Relaxed point defects in TiLu3O6 (Ia-3)

Each is one defect in a periodic cell, named by the atoms that it adds and removes. Nearby atoms may have rearranged, and its site needn't be the most stable one. Unless it was free, the lattice is the bulk crystal's, which may come from another functional.

One Ti vacancy (Lu24O48Ti7, net moment 4 μB), relaxed in r2SCAN+U:
79
Lattice="0 0 -10.1713 0 10.1713 0 10.1713 0 0" pbc="T T T"
Lu 7.646 0.367 -10.154
Lu 7.697 5.436 -10.17
Lu 5.098 2.571 -9.841
Lu 0.018 7.646 -9.805
O 3.854 1.01 -9.31
O 0.865 3.853 -9.161
O 6.879 3.801 -8.95
O 1.699 6.431 -8.951
O 8.605 8.937 -9.044
O 9.016 1.673 -8.884
O 4.077 4.222 -8.939
O 6.3 6.677 -8.926
O 3.864 8.379 -8.887
O 6.431 1.222 -8.474
O 8.934 6.295 -8.546
O 1.287 9.016 -8.5
Lu 5.467 5.086 -7.666
Lu 4.755 10.159 -7.657
Lu 9.792 -0.001 -7.592
Ti 7.629 2.543 -7.629
Lu 0.332 5.097 -7.601
Ti 2.544 7.628 -7.629
Ti 7.629 7.629 -7.629
O 8.827 3.864 -6.784
O 3.799 6.241 -6.76
O 6.325 8.962 -6.713
O 6.242 3.413 -6.374
O 1.222 6.878 -6.371
O 1.011 0.864 -6.319
O 8.379 1.285 -6.308
O 8.959 8.581 -6.332
O 3.387 8.826 -6.308
O 6.653 6.32 -6.214
O 4.226 1.229 -6.094
O 1.233 4.076 -5.948
Lu 5.069 7.611 -5.453
Lu 10.16 2.515 -5.418
Lu 2.571 0.331 -5.074
Lu 7.612 4.719 -5.104
Lu 2.507 5.466 -5.085
Lu 7.561 9.821 -5.088
Lu 5.087 2.506 -4.706
Lu 0.002 7.695 -4.736
O 8.585 6.343 -3.963
O 6.676 1.246 -3.874
O 3.414 3.8 -3.931
O 3.959 6.653 -3.851
O 1.626 8.933 -3.877
O 8.961 3.457 -3.846
O 6.213 8.581 -3.825
O 1.222 1.699 -3.741
O 6.321 3.958 -3.519
O 1.249 6.299 -3.494
O 8.909 9.043 -3.494
O 3.8 1.223 -3.293
Lu 4.72 5.069 -2.561
Lu 9.822 5.084 -2.611
Lu 0.367 0.017 -2.526
Lu 5.436 0.002 -2.476
Ti 2.543 2.543 -2.544
Ti 7.629 2.543 -2.543
Ti 2.544 7.629 -2.543
Ti 7.629 7.629 -2.544
O 1.286 3.864 -1.793
O 8.938 1.128 -1.567
O 6.349 6.215 -1.593
O 3.838 8.958 -1.592
O 3.865 3.388 -1.345
O 9.045 6.677 -1.262
O 1.673 1.287 -1.156
O 6.298 1.629 -1.24
O 8.583 3.841 -1.212
O 3.461 6.325 -1.21
O 1.128 8.604 -1.236
O 6.673 8.914 -1.124
Lu 0 2.58 -0.38
Lu 5.085 7.563 -0.351
Lu 2.516 4.754 -0.013
Lu 2.58 9.791 -0.001
